Relaxed surfaces of Sr3CsNb8O16 (Pm)

Miller indices refer to the conventional cell with roughly a = 5.1 Å, b = 5.9 Å, c = 13.0 Å, beta = 90.1°. A slab's termination, or an adsorbate's site, needn't be the most stable one. Unless it was free, the lattice is the bulk crystal's, which may come from another functional.

A (001) slab (1 Cs, 8 Nb, 16 O and 3 Sr atoms), relaxed in r2SCAN with the first 10 atoms held:
28
Lattice="5.1121 0 0 0 5.9026 0 0 0 29.2756" pbc="T T F"
O 2.439 0 12.792
O 2.451 2.951 12.804
O 5.008 1.455 12.85
O 5.008 4.448 12.85
Sr 4.036 2.951 14.607
Sr 0.951 0 14.709
O 2.58 0 16.473
O 5.109 1.506 16.464
O 2.575 2.951 16.538
O 5.109 4.397 16.464
Cs 4.182 0 8.139
O 2.451 0 10.293
O 4.996 1.482 10.315
O 2.456 2.951 10.324
O 4.996 4.421 10.315
Nb 0.742 0 11.51
Nb 3.289 1.472 11.531
Nb 0.763 2.951 11.53
Nb 3.289 4.431 11.531
Nb 4.254 0 17.791
Nb 1.727 1.465 17.77
Nb 4.263 2.951 17.804
Nb 1.727 4.438 17.77
O 2.557 0 18.996
O 0.024 1.481 19.059
O 2.555 2.951 19.079
O 0.024 4.422 19.059
Sr 0.853 2.951 20.666

A (121) slab (5 Cs, 40 Nb, 80 O and 15 Sr atoms), relaxed in r2SCAN with the first 56 atoms held:
140
Lattice="11.8057 0 0 4.472 13.2566 0 0 0 29.3713" pbc="T T F"
O 5.107 0.032 12.53
O 8.05 0.033 12.57
O 11.04 0.022 12.581
O 2.152 0.098 12.58
Sr 3.539 4.714 12.681
Sr 5.359 11.318 12.921
O 8.09 2.472 13.031
O 2.184 2.61 13.061
O 5.074 2.57 13.066
O 10.996 2.564 13.099
Nb 6.744 8.114 13.212
Nb 9.687 8.1 13.209
Nb 12.643 8.115 13.204
Nb 3.768 8.155 13.229
Nb 6.592 1.13 13.647
Nb 3.628 1.141 13.654
Nb 9.533 1.141 13.657
Nb 0.688 1.195 13.66
O 2.328 6.697 13.787
O 5.2 6.734 13.769
O 8.243 6.763 13.793
O 11.165 6.713 13.873
Sr 9.506 11.221 13.935
Cs 6.851 4.528 14.169
O 5.265 9.247 14.326
O 8.217 9.196 14.291
O 14.11 9.206 14.299
O 11.147 9.254 14.291
O 5.152 12.791 15.037
O 8.095 12.792 15.077
O 11.085 12.781 15.088
O 14.003 12.856 15.087
Sr 10.918 4.216 15.188
Sr 12.737 10.82 15.428
O 3.663 1.974 15.538
O 6.569 2.066 15.606
O 9.563 2.112 15.567
O 12.452 2.072 15.573
Nb 5.26 7.602 15.716
Nb 8.215 7.617 15.711
Nb 14.123 7.616 15.719
Nb 11.147 7.657 15.736
Nb 2.165 0.632 16.154
Nb 5.106 0.643 16.164
Nb 11.007 0.644 16.161
Nb 8.066 0.697 16.167
O 9.706 6.199 16.294
O 12.579 6.236 16.276
O 3.815 6.265 16.3
O 6.737 6.215 16.38
Sr 5.079 10.723 16.442
Cs 2.424 4.03 16.676
O 3.79 8.698 16.798
O 9.683 8.708 16.806
O 12.644 8.75 16.833
O 6.72 8.757 16.798
Nb 6.747 8.864 8.281
Nb 9.684 8.926 8.296
Nb 3.786 8.969 8.288
Nb 12.618 8.992 8.309
Cs 3.46 4.996 8.629
O 14.103 7.641 8.726
O 5.231 7.569 8.768
O 11.169 7.642 8.812
O 8.217 7.538 8.869
O 5.295 10.091 9.133
O 8.185 10.185 9.113
O 11.14 10.149 9.181
O 14.13 10.112 9.215
Sr 6.491 12.227 9.158
O 3.63 0.511 10.161
O 9.53 0.623 10.207
O 6.549 0.7 10.181
O 0.676 0.382 10.29
Sr 8.02 5.154 10.444
Sr 9.868 11.906 10.376
O 12.519 2.829 10.513
O 3.611 3.09 10.732
O 9.469 3.088 10.686
O 6.597 3.181 10.743
Nb 5.252 8.521 10.71
Nb 14.126 8.546 10.717
Nb 8.199 8.601 10.733
Nb 11.174 8.594 10.725
Nb 11.017 1.622 11.116
Nb 8.052 1.712 11.127
Nb 2.149 1.637 11.15
Nb 5.118 1.766 11.151
Sr 13.956 11.768 11.207
O 6.765 7.162 11.32
O 9.638 7.21 11.292
O 12.672 7.265 11.307
O 3.776 7.15 11.353
Cs 11.418 4.987 11.572
O 3.787 9.721 11.738
O 6.717 9.683 11.74
O 9.683 9.737 11.783
O 12.661 9.694 11.75
O 6.646 12.309 17.646
O 12.535 12.329 17.593
O 15.475 12.316 17.638
O 9.576 12.373 17.649
Sr 6.628 3.782 17.707
O 5.129 1.641 18.039
O 11.016 1.543 18.059
O 2.14 1.592 18.074
O 8.055 1.616 18.074
Nb 9.703 7.012 18.225
Nb 12.632 7.038 18.248
Nb 3.781 7.061 18.226
Sr 8.309 10.232 18.213
Nb 6.711 7.068 18.26
Nb 9.54 0.205 18.65
O 8.147 5.627 18.6
O 5.258 5.667 18.643
Nb 0.667 0.206 18.665
Nb 6.586 0.228 18.661
Nb 3.651 0.258 18.658
O 11.179 5.69 18.672
O 2.311 5.714 18.884
Sr 12.355 10.162 18.981
O 11.164 8.137 19.134
O 8.229 8.068 19.168
O 5.227 8.161 19.197
O 14.094 8.294 19.187
Sr 2.207 3.22 19.865
Sr 3.91 9.801 20.096
O 14.028 11.821 20.231
O 5.157 11.925 20.242
O 11.044 11.913 20.193
O 8.112 11.983 20.161
Cs 9.679 3.914 20.343
O 9.525 1.132 20.588
O 6.612 1.167 20.591
O 0.715 1.288 20.583
O 3.601 1.288 20.584
Nb 6.635 13.12 21.094
Nb 9.586 13.124 21.069
Nb 12.53 13.057 21.096
Nb 15.492 13.118 21.104

A (11-1) slab (3 Cs, 24 Nb, 48 O and 9 Sr atoms), relaxed in r2SCAN with the first 31 atoms held:
84
Lattice="7.8086 0 0 -3.3129 13.5537 0 0 0 28.0349" pbc="T T F"
Nb -2.151 12.078 11.803
O 4.997 6.448 11.897
O -0.463 11 12.431
O 4.973 4.003 12.646
Nb -1.162 5.275 12.605
O 0.05 0.169 12.684
Nb 2.848 12.398 12.734
O 2.184 6.701 12.891
O 4.465 11.244 13.379
Nb 3.866 5.598 13.509
O 5.054 0.393 13.61
O 2.221 4.205 13.597
Nb 0.073 12.622 13.651
Sr 0.459 2.447 13.838
O -0.578 6.857 13.788
Sr 2.675 9.114 13.908
Cs -1.514 9.31 14.194
Sr 4.017 2.461 14.251
O 1.759 11.485 14.313
O 2.249 0.707 14.511
O -0.608 4.486 14.522
Nb 1.071 5.821 14.46
Nb -2.718 12.884 14.591
O 4.385 7.239 14.72
O -1.02 11.812 15.309
O 4.406 4.739 15.413
Nb 6.098 6.079 15.38
O 7.293 0.925 15.458
Nb 2.311 13.169 15.511
O 1.651 7.539 15.604
O 3.999 12.091 16.138
O 0.554 5.577 8.375
Cs 1.935 8.318 8.587
Nb 1.882 4.407 8.943
O 0.567 3.03 9.022
O -0.111 12.602 9.025
Nb -1.514 11.307 9.18
O 5.59 5.741 9.332
O -0.271 9.938 9.603
Nb -0.707 4.59 9.835
O -2.772 12.823 9.898
Sr 3.759 1.294 9.97
O 5.605 3.172 9.984
O 2.788 5.849 10.017
Nb 3.447 11.493 10.1
Sr -1.65 7.955 10.395
Sr 7.372 1.411 10.525
O 2.775 3.464 10.653
Nb 4.453 4.765 10.745
O 5.076 10.354 10.663
O 2.272 13.147 10.728
Nb 0.676 11.745 10.867
O -0.06 6.167 11.047
O 2.322 10.644 11.606
O -0.028 3.692 11.699
Nb 1.657 5.052 11.694
O -0.443 13.393 11.722
Nb 3.292 6.373 16.277
O 4.507 1.24 16.398
O 1.583 5.09 16.374
Nb -0.498 13.485 16.413
O -1.172 7.839 16.627
O 1.192 12.317 17.061
Nb 0.476 6.727 17.244
Nb 0.018 0.143 17.336
O -1.148 5.314 17.383
Sr -0.186 10.342 17.398
O 1.691 1.439 17.514
O 3.878 8.024 17.45
Sr 4.881 3.485 17.576
O -1.541 12.543 18.039
O 6.672 1.782 18.076
Sr 0.688 3.613 18.125
Nb 5.46 6.923 18.053
O 3.867 5.616 18.211
Nb 5.207 0.331 18.265
O 1.259 8.491 18.378
O 3.443 12.871 18.84
Nb 2.633 7.209 18.873
O 1.235 5.883 19.049
O 3.915 1.829 19.114
Nb 2.617 0.43 19.183
O 0.678 12.835 19.737
Cs 2.747 10.755 20.393

A (100) slab (2 Cs, 16 Nb, 32 O and 6 Sr atoms), relaxed in r2SCAN with the first 20 atoms held:
56
Lattice="5.9026 0 0 0 13.0029 0 0 0 28.1486" pbc="T T F"
Nb 0 9.831 12.298
Nb 2.951 9.889 12.317
Sr 0 0.029 12.519
Sr 2.951 6.406 12.567
Nb 1.477 3.088 13.302
Nb 4.425 3.088 13.302
O 0 8.627 13.961
O 2.951 8.561 13.975
O 0 11.11 14
O 2.951 11.121 14.012
O 0 4.269 14.12
O 2.951 4.41 14.124
O 0 1.787 14.156
O 2.951 1.852 14.151
Nb 1.471 9.835 14.847
Nb 4.431 9.835 14.847
Cs 0 6.501 15.559
Sr 2.951 12.918 15.605
Nb 0 3.066 15.845
Nb 2.951 3.132 15.847
Nb 1.465 3.031 8.313
Nb 4.438 3.031 8.313
O 0 4.3 8.93
O 2.951 4.302 8.915
O 0 1.805 9.038
O 2.951 1.781 9.029
Cs 0 7.058 9.653
Sr 2.951 12.84 10.56
Nb 0 3.119 10.765
Nb 2.951 3.139 10.762
O 1.509 1.797 11.575
O 4.394 1.797 11.575
O 1.49 4.397 11.606
O 4.412 4.397 11.606
O 1.518 8.591 11.597
O 4.385 8.591 11.597
O 1.475 11.208 11.566
O 4.428 11.208 11.566
O 1.471 1.736 16.57
O 4.431 1.736 16.57
O 1.529 4.358 16.645
O 4.374 4.358 16.645
O 1.545 8.562 16.562
O 4.357 8.562 16.562
O 1.442 11.147 16.6
O 4.461 11.147 16.6
Sr 2.951 6.334 17.365
Nb 0 9.767 17.389
Nb 2.951 9.842 17.402
Sr 0 0.071 17.613
O 2.951 8.422 19.063
O 0 8.47 19.103
O 0 11.008 19.168
O 2.951 10.973 19.231
Nb 1.476 9.686 19.823
Nb 4.427 9.686 19.823

A (12-2) slab (5 Cs, 40 Nb, 80 O and 15 Sr atoms), relaxed in r2SCAN with the first 56 atoms held:
140
Lattice="11.8057 0 0 2.9959 13.9621 0 0 0 27.6598" pbc="T T F"
O 6.755 10.304 11.826
O 9.628 10.325 11.791
O 12.67 10.363 11.796
Sr 6.51 1.164 11.894
O 3.786 10.364 11.89
O 2.156 3.081 11.976
O 5.099 3.103 12.01
O 8.089 3.1 12.025
O 11.007 3.163 11.984
Sr 7.966 8.037 11.962
Nb 3.641 4.607 12.326
Nb 6.582 4.622 12.329
Nb 12.483 4.62 12.326
Nb 9.542 4.669 12.302
Nb 6.744 12.119 12.958
Nb 9.687 12.105 12.963
Nb 12.643 12.116 12.951
Nb 3.768 12.163 12.951
Cs 11.278 8.682 13.316
O 8.217 13.612 13.285
O 14.11 13.625 13.287
O 5.265 13.674 13.287
O 11.147 13.661 13.253
Sr 9.741 1.63 13.368
O 9.501 6.439 13.441
O 6.611 6.469 13.415
O 12.517 6.337 13.465
O 3.618 6.451 13.473
O 14.133 11.235 14.207
O 5.2 11.256 14.171
O 8.243 11.294 14.176
Sr 2.083 2.095 14.274
Sr 3.539 8.968 14.342
O 11.165 11.295 14.27
O 3.662 4.031 14.406
O 9.534 4.012 14.357
O 12.478 4.034 14.39
O 6.579 4.094 14.364
Nb 11.019 5.538 14.706
Nb 2.155 5.553 14.709
Nb 5.115 5.6 14.683
Nb 8.056 5.552 14.706
Nb 5.26 13.036 15.344
Nb 8.215 13.047 15.331
Nb 14.123 13.05 15.339
Nb 11.147 13.094 15.331
O 3.724 0.63 15.634
O 0.794 0.581 15.666
O 6.687 0.594 15.667
O 9.648 0.643 15.667
Sr 5.314 2.561 15.748
Cs 6.851 9.613 15.696
O 8.09 7.268 15.845
O 2.184 7.4 15.796
O 5.074 7.37 15.822
O 10.996 7.382 15.853
Cs 7.854 6.58 7.664
Nb 3.79 10.512 8.227
Nb 12.616 10.48 8.233
Nb 9.701 10.367 8.283
Nb 6.733 10.474 8.254
O 5.263 11.888 8.541
O 8.251 11.868 8.484
O 11.116 11.902 8.5
O 14.094 11.918 8.546
Sr 9.59 13.875 8.694
O 6.62 4.446 8.839
O 9.515 4.541 8.853
O 3.645 4.63 8.902
O 12.462 4.659 8.855
O 2.261 9.436 9.209
O 5.288 9.503 9.235
O 11.203 9.383 9.324
O 8.189 9.432 9.399
Sr 10.96 0.304 9.467
O 6.595 2.104 9.696
O 0.68 2.214 9.703
O 9.554 2.194 9.721
O 3.633 2.287 9.695
Sr 12.382 6.887 9.654
Nb 8.1 3.644 9.919
Nb 2.159 3.739 9.886
Nb 5.078 3.686 9.874
Nb 11.004 3.693 9.93
Nb 5.26 11.228 10.589
Nb 8.194 11.239 10.584
Nb 11.173 11.224 10.59
Nb 14.118 11.206 10.6
Cs 3.949 7.687 10.73
O 3.753 12.75 10.891
O 6.747 12.701 10.932
O 12.657 12.704 10.912
O 9.685 12.752 10.897
Sr 2.371 0.728 10.953
O 5.15 5.371 11.084
O 2.124 5.49 11.076
O 8.037 5.501 11.074
O 11.029 5.526 11.064
O 3.786 12.249 16.601
O 9.687 12.182 16.573
O 12.617 12.193 16.572
Sr 9.441 2.993 16.684
O 6.749 12.276 16.658
O 5.119 4.945 16.76
O 2.139 5.029 16.756
O 8.042 4.976 16.766
O 11.046 4.978 16.784
Sr 11.113 10.128 16.808
Nb 12.494 6.548 17.039
Nb 3.634 6.479 17.058
Nb 6.598 6.476 17.082
Nb 9.541 6.476 17.061
Nb 0.793 0.064 17.702
Nb 3.71 0.173 17.716
Nb 9.718 13.96 17.778
Nb 12.651 13.955 17.757
O 8.164 1.408 17.948
O 11.123 1.586 17.86
O 2.237 1.576 17.951
O 5.235 1.625 17.984
Sr 0.831 3.483 18.198
O 9.562 8.378 18.248
O 12.471 8.377 18.241
O 3.657 8.269 18.275
O 6.595 8.335 18.306
O 11.162 13.009 18.745
O 5.313 13.13 18.816
O 8.137 13.16 18.822
Sr 6.753 11.26 18.879
O 14.143 13.246 18.857
Sr 5.264 3.876 18.955
O 12.498 5.907 19.098
O 9.554 5.963 19.129
O 3.679 5.854 19.172
O 6.576 5.921 19.208
Nb 2.172 7.332 19.351
Nb 5.092 7.376 19.382
Nb 8.121 7.374 19.362
Nb 11.01 7.376 19.358
Cs 14.007 10.782 19.699

A (101) slab (3 Cs, 24 Nb, 48 O and 9 Sr atoms), relaxed in r2SCAN with the first 28 atoms held:
84
Lattice="5.9026 0 0 0 13.9906 0 0 0 29.7851" pbc="T T F"
Nb 1.477 0.355 12.941
Nb 4.425 0.355 12.941
O 1.537 6.156 13.255
O 4.366 6.156 13.255
O 0 12.822 13.261
O 2.951 12.884 13.28
Sr 2.951 3.711 13.469
Sr 2.951 10.55 13.925
O 0 1.154 14.134
O 2.951 1.285 14.189
O 1.455 8.558 14.18
O 4.448 8.558 14.18
Nb 0 6.998 14.47
Nb 2.951 7.045 14.509
Nb 0 13.395 15.3
Nb 2.951 13.456 15.326
O 2.951 5.203 15.567
O 0 5.269 15.578
O 1.506 11.88 15.608
O 4.397 11.88 15.608
Sr 0 9.897 15.846
Cs 0 2.706 16.289
O 0 7.566 16.522
O 2.951 7.572 16.537
O 1.495 0.283 16.607
O 4.407 0.283 16.607
Nb 1.471 6.07 16.844
Nb 4.431 6.07 16.844
Nb 1.451 2.061 8.205
Nb 4.452 2.061 8.205
O 0 0.643 8.487
O 2.951 0.661 8.47
Sr 2.951 6.065 8.703
O 1.537 7.974 8.656
O 4.366 7.974 8.656
O 0 3.027 9.219
O 2.951 3.121 9.209
Sr 2.951 12.302 9.16
O 1.47 10.429 9.535
O 4.433 10.429 9.535
Nb 0 8.868 9.691
Nb 2.951 8.965 9.779
Nb 0 1.25 10.553
Nb 2.951 1.304 10.561
O 0 7.184 10.835
O 2.951 7.12 10.857
O 1.513 13.743 10.858
O 4.39 13.743 10.858
Sr 0 11.74 11.105
Cs 0 4.619 11.455
O 1.499 2.163 11.816
O 4.403 2.163 11.816
O 0 9.445 11.762
O 2.951 9.464 11.8
Nb 1.468 7.969 12.107
Nb 4.435 7.969 12.107
Nb 1.475 12.462 17.692
Nb 4.428 12.462 17.692
O 1.534 4.269 18.006
O 4.369 4.269 18.006
O 0 10.96 17.989
O 2.951 11.005 18.038
Sr 2.951 1.682 18.279
Sr 2.951 8.674 18.648
O 1.443 6.658 18.944
O 4.46 6.658 18.944
O 0 13.246 18.956
O 2.951 13.327 18.962
Nb 0 5.095 19.202
Nb 2.951 5.16 19.232
Nb 0 11.445 20.04
Nb 2.951 11.513 20.117
O 1.475 9.944 20.194
O 4.428 9.944 20.194
O 2.951 3.259 20.347
O 0 3.286 20.388
Sr 0 8.058 20.613
O 1.452 12.257 21.17
O 4.451 12.257 21.17
O 2.951 5.621 21.33
O 0 5.653 21.301
Nb 1.483 4.204 21.484
Nb 4.419 4.204 21.484
Cs 0 0.499 21.999

A (121) slab (5 Cs, 40 Nb, 80 O and 15 Sr atoms), relaxed in r2SCAN with the first 56 atoms held:
140
Lattice="11.8057 0 0 4.472 13.2566 0 0 0 29.693" pbc="T T F"
Nb 3.628 1.141 12.559
Nb 6.592 1.13 12.551
Nb 9.533 1.141 12.561
Nb 0.688 1.195 12.565
O 2.328 6.697 12.692
O 5.2 6.734 12.674
O 8.243 6.763 12.698
O 11.165 6.713 12.778
Sr 9.506 11.221 12.839
Cs 6.851 4.528 13.073
O 5.265 9.247 13.231
O 8.217 9.196 13.196
O 14.11 9.206 13.204
O 11.147 9.254 13.196
O 5.152 12.791 13.941
O 8.095 12.792 13.982
O 11.085 12.781 13.993
O 14.003 12.856 13.992
Sr 10.918 4.216 14.092
Sr 12.737 10.82 14.333
O 3.663 1.974 14.443
O 6.569 2.066 14.511
O 9.563 2.112 14.472
O 12.452 2.072 14.478
Nb 5.26 7.602 14.62
Nb 8.215 7.617 14.616
Nb 14.123 7.616 14.623
Nb 11.147 7.657 14.641
Nb 2.165 0.632 15.058
Nb 5.106 0.643 15.068
Nb 11.007 0.644 15.066
Nb 8.066 0.697 15.072
O 9.706 6.199 15.199
O 12.579 6.236 15.181
O 3.815 6.265 15.205
O 6.737 6.215 15.285
Sr 5.079 10.723 15.346
Cs 2.424 4.03 15.58
O 3.79 8.698 15.703
O 9.683 8.708 15.711
O 12.644 8.75 15.738
O 6.72 8.757 15.703
O 12.53 12.293 16.448
O 6.658 12.283 16.5
O 15.473 12.294 16.489
O 9.575 12.359 16.499
Sr 6.49 3.718 16.599
Sr 8.31 10.322 16.84
O 11.041 1.476 16.95
O 2.142 1.568 17.018
O 5.135 1.615 16.979
O 8.025 1.575 16.985
Nb 3.788 7.12 17.123
Nb 9.696 7.118 17.13
Nb 12.638 7.104 17.127
Nb 6.72 7.16 17.148
Cs 11.939 4.987 8.139
O 12.566 7.942 8.503
O 11.302 10.553 8.729
O 12.494 2.315 9.013
O 3.647 0.739 9.12
O 9.608 0.708 9.119
O 6.597 0.641 9.162
Sr 9.481 12.018 9.169
Nb 11.172 8.846 9.566
O 9.604 3.237 9.695
Nb 14.081 8.307 9.715
Nb 5.23 8.456 9.708
Nb 8.088 8.645 9.745
Sr 13.134 11.845 9.66
O 3.607 3.22 9.756
O 6.665 3.235 9.756
O 9.657 7.337 9.921
Nb 2.294 1.776 10.079
Nb 5.173 1.826 10.107
Nb 8.053 1.761 10.093
Nb 10.912 1.778 10.121
Sr 8.215 5.099 10.143
O 6.732 7.143 10.197
O 3.746 7.041 10.285
O 3.754 9.635 10.562
O 12.752 9.601 10.682
O 6.642 9.713 10.657
O 9.544 9.792 10.74
O 2.133 0.139 11.401
O 5.106 0.07 11.424
O 11.039 0.122 11.405
O 8.07 0.084 11.455
Sr 3.585 4.758 11.579
Sr 5.153 11.365 11.736
O 8.099 2.508 11.993
O 2.185 2.628 11.979
O 5.097 2.568 12.04
O 10.999 2.613 12.022
Nb 9.712 8.106 12.103
Nb 3.756 8.126 12.152
Nb 6.735 8.12 12.161
Nb 12.654 8.069 12.152
Nb 9.547 0.125 17.543
Nb 0.693 0.145 17.565
Nb 3.647 0.204 17.555
Nb 6.577 0.169 17.561
O 5.286 5.701 17.677
O 8.17 5.756 17.714
O 2.273 5.691 17.83
Sr 12.47 10.221 17.848
O 11.191 5.791 17.868
O 5.233 8.194 18.195
O 11.181 8.241 18.208
O 8.192 8.27 18.201
O 14.092 8.231 18.29
Cs 9.765 3.49 18.468
O 8.119 11.754 18.886
Sr 2.34 3.165 18.988
O 11.021 11.797 19.048
O 14.058 11.713 19.109
O 5.21 11.835 19.095
Sr 3.958 9.71 19.447
O 6.588 1.032 19.536
O 9.516 0.987 19.504
O 0.757 1.138 19.517
O 3.649 1.175 19.531
Nb 5.317 6.575 19.601
Nb 8.153 6.685 19.623
Nb 2.432 6.576 19.676
Nb 10.998 6.794 19.702
O 3.685 5.095 20.025
Nb 6.676 12.944 20.032
Nb 9.574 12.921 20.006
Nb 12.537 12.918 19.995
Nb 15.515 12.998 19.998
O 6.746 5.293 20.106
O 9.704 5.497 20.244
O 6.704 7.837 20.49
O 9.651 7.985 20.482
Sr 8.135 9.751 20.521
O 3.788 7.642 20.577
O 12.622 6.264 20.726
O 8.134 12.339 21.315
Cs 5.703 3.203 21.511

A (120) slab (4 Cs, 32 Nb, 64 O and 12 Sr atoms), relaxed in r2SCAN with the first 48 atoms held:
112
Lattice="11.8057 0 0 0.0448 13.0028 0 0 0 25.8368" pbc="T T F"
Sr 2.083 0.043 10.864
Sr 7.966 6.419 10.888
O 9.534 1.796 11.643
O 0.864 8.644 11.585
O 6.755 8.578 11.592
O 9.628 8.611 11.567
O 0.839 11.127 11.605
O 6.731 11.139 11.611
O 3.769 11.185 11.593
O 9.692 11.185 11.629
O 0.672 1.805 11.683
O 3.662 1.796 11.695
O 6.579 1.87 11.68
O 0.712 4.287 11.664
O 3.618 4.39 11.714
O 6.611 4.428 11.667
O 9.501 4.39 11.68
O 3.786 8.61 11.673
Cs 11.278 6.523 12.384
Sr 5.359 12.94 12.407
Nb 2.155 3.101 12.535
Nb 8.056 3.101 12.532
Nb 11.019 3.089 12.527
Nb 5.115 3.155 12.528
Nb 9.687 9.838 13.31
Nb 0.837 9.852 13.302
Nb 3.768 9.896 13.319
Nb 6.744 9.852 13.31
Sr 9.462 0.037 13.42
Sr 3.539 6.414 13.444
O 2.328 8.573 14.148
O 5.2 8.606 14.123
O 8.243 8.639 14.141
O 11.147 11.18 14.149
O 5.107 1.791 14.199
O 8.05 1.8 14.238
O 2.152 1.865 14.236
O 8.09 4.281 14.22
O 2.184 4.423 14.222
O 5.074 4.385 14.236
O 11.165 8.605 14.229
O 2.304 11.133 14.166
O 8.217 11.122 14.161
O 5.265 11.18 14.185
O 11.04 1.791 14.251
O 10.996 4.385 14.27
Cs 6.851 6.518 14.94
Sr 0.931 12.935 14.963
Sr 6.417 0.235 8.32
Nb 9.691 9.813 8.315
Nb 0.832 9.918 8.303
Nb 6.795 9.865 8.294
Nb 3.761 9.973 8.303
O 2.279 8.598 8.904
O 5.281 8.713 8.911
O 8.213 11.23 8.909
Sr 0.646 6.316 9.033
O 11.205 8.544 9.005
O 11.146 11.145 9.016
O 5.306 11.198 9.01
O 8.212 8.583 9.09
O 2.307 11.162 9.091
O 8.04 1.825 9.225
O 10.964 1.987 9.209
O 5.114 4.137 9.15
O 2.148 1.855 9.299
O 2.11 4.392 9.274
O 8.035 4.436 9.338
O 11.031 4.513 9.343
O 5.108 1.708 9.378
Cs 4.135 6.464 9.719
Sr 9.776 0.046 9.81
Nb 3.627 3.048 9.958
Nb 0.674 3.109 9.96
Nb 6.574 3.115 9.978
Nb 9.531 3.234 9.951
Nb 2.32 9.835 10.781
Nb 5.267 9.873 10.754
Nb 8.196 9.901 10.787
Nb 11.169 9.865 10.767
Nb 3.63 3.122 15.071
Nb 6.589 3.068 15.056
Nb 9.539 3.102 15.077
Nb 0.689 3.184 15.058
Nb 2.303 9.79 15.883
Nb 5.258 9.792 15.894
Nb 8.216 9.842 15.865
Nb 11.164 9.872 15.898
Sr 11 6.603 16.02
Sr 5.009 12.967 16.009
O 3.789 8.566 16.523
O 9.709 8.589 16.544
O 0.784 8.516 16.553
O 6.752 8.735 16.639
O 3.791 11.036 16.558
O 0.857 11.053 16.552
O 9.667 11.118 16.592
O 6.742 11.25 16.558
O 0.685 1.899 16.774
O 6.568 4.337 16.782
O 3.641 4.383 16.832
O 0.663 4.48 16.847
O 9.574 4.452 16.8
O 6.615 1.774 16.938
O 3.63 1.856 16.861
O 9.527 1.863 16.891
Sr 8.354 12.784 17.412
Nb 2.143 3.148 17.509
Nb 5.118 3.146 17.541
Nb 8.066 3.201 17.535
Nb 11.024 3.156 17.532
Cs 2.728 6.882 18.364

A (12-1) slab (5 Cs, 40 Nb, 80 O and 15 Sr atoms), relaxed in r2SCAN with the first 56 atoms held:
140
Lattice="11.8057 0 0 -4.3825 13.2466 0 0 0 28.1235" pbc="T T F"
Nb -0.786 4.434 11.802
Nb 2.155 4.448 11.807
Nb 8.056 4.448 11.804
Nb 5.115 4.5 11.79
O -0.658 12.686 11.832
O -3.588 12.632 11.854
O 2.304 12.644 11.858
O 5.265 12.693 11.867
Sr 3.539 7.874 12.06
Sr 5.314 1.319 12.292
O 2.328 10.128 12.334
O 5.2 10.156 12.303
O 8.243 10.192 12.314
O -0.641 10.176 12.407
O 8.09 5.932 13.233
O 5.074 6.036 13.228
O 2.184 6.071 13.208
Sr 9.462 1.613 13.267
O -0.81 6.042 13.261
Cs 6.851 8.265 13.508
O -0.766 3.494 13.744
O 5.107 3.484 13.692
O 8.05 3.5 13.73
O 2.152 3.564 13.714
Nb -3.59 11.709 13.766
Nb 2.317 11.71 13.773
Nb 5.26 11.696 13.776
Nb -0.659 11.755 13.774
Nb 3.628 4.936 14.313
Nb 6.592 4.923 14.31
Nb 9.533 4.937 14.316
Nb 0.688 4.988 14.298
O 6.72 13.175 14.341
O -2.123 13.133 14.367
O 3.79 13.12 14.363
O 0.838 13.182 14.376
Sr -0.888 8.362 14.569
Sr 0.887 1.807 14.801
O -2.1 10.617 14.843
O 0.773 10.644 14.812
O 3.815 10.68 14.823
O 6.737 10.664 14.916
O 3.663 6.42 15.742
O 0.646 6.524 15.737
O 9.563 6.559 15.717
Sr 5.034 2.101 15.776
O 6.569 6.531 15.77
Cs 2.424 8.753 16.017
O 0.68 3.972 16.201
O 3.623 3.988 16.238
O 9.531 4.052 16.223
O 6.613 3.982 16.253
Nb -2.11 12.198 16.282
Nb 0.832 12.184 16.285
Nb 3.788 12.197 16.275
Nb 6.72 12.243 16.283
Cs 3.503 7.191 7.124
Sr 6.411 0.898 8.269
O 5.106 5.14 8.354
O -0.818 5.172 8.416
O 2.186 5.192 8.443
O 8.034 5.181 8.389
O 8.041 2.599 8.778
O -0.814 2.722 8.787
O 5.119 2.686 8.768
O 2.169 2.781 8.788
Nb 2.352 10.784 8.847
Nb 8.203 10.832 8.825
Nb -0.655 10.879 8.818
Nb 5.262 10.726 8.866
Nb 0.631 4.103 9.188
Nb 3.664 4.099 9.226
Nb 9.527 4.081 9.242
O 3.781 12.233 9.203
Nb 6.576 4.064 9.273
O 0.869 12.236 9.313
O 6.715 12.166 9.313
O -2.121 12.198 9.356
Sr 7.965 7.208 9.621
O -2.163 9.662 9.644
Sr 9.771 0.942 9.731
O 0.861 9.755 9.687
O 6.771 9.604 9.76
O 3.781 9.645 9.861
Sr 2.079 1.167 10.494
O 0.725 5.437 10.755
O 9.5 5.549 10.754
O 3.611 5.575 10.782
O 6.606 5.597 10.754
Cs -0.474 7.745 10.857
O 9.53 3.018 11.17
O 0.699 3.051 11.18
O 3.646 3.059 11.18
O 6.566 3.099 11.169
Nb -2.115 11.219 11.293
Nb 0.833 11.24 11.266
Nb 6.747 11.23 11.277
Nb 3.771 11.271 11.286
Nb -0.796 5.439 16.786
Nb 2.161 5.405 16.822
Nb 5.113 5.428 16.792
Nb 8.069 5.502 16.788
O 3.75 0.345 16.885
O 9.619 0.33 16.941
O 0.778 0.393 16.898
O 6.698 0.408 16.885
Sr 6.732 9.063 17.178
O -3.62 11.12 17.308
O 5.271 11.092 17.306
O -0.639 11.155 17.34
O 2.303 11.166 17.401
Sr 8.277 2.307 17.606
O 5.133 7.111 18.246
Sr 0.511 2.481 18.344
O -0.758 7.012 18.271
O 2.149 7.061 18.29
O 8.032 7.125 18.261
O 8.068 4.597 18.741
O -0.807 4.538 18.793
O 5.107 4.563 18.833
Nb -3.583 12.572 18.823
Nb -0.651 12.618 18.789
Nb 2.292 12.714 18.831
O 2.176 4.482 18.878
Nb 5.268 12.531 18.866
O 2.25 0.879 19.218
Nb 0.662 5.943 19.243
Nb 3.667 6.002 19.228
Nb 6.569 5.978 19.213
Nb 9.558 5.974 19.186
O 11.134 0.645 19.289
O 8.207 0.674 19.325
O 5.177 0.797 19.283
Sr 2.169 9.652 19.404
Sr 3.843 2.594 19.669
O 3.698 11.448 19.657
O 6.764 11.418 19.652
O 0.86 11.558 19.714
O -2.114 11.643 19.781
Cs 8.406 9.649 21.196
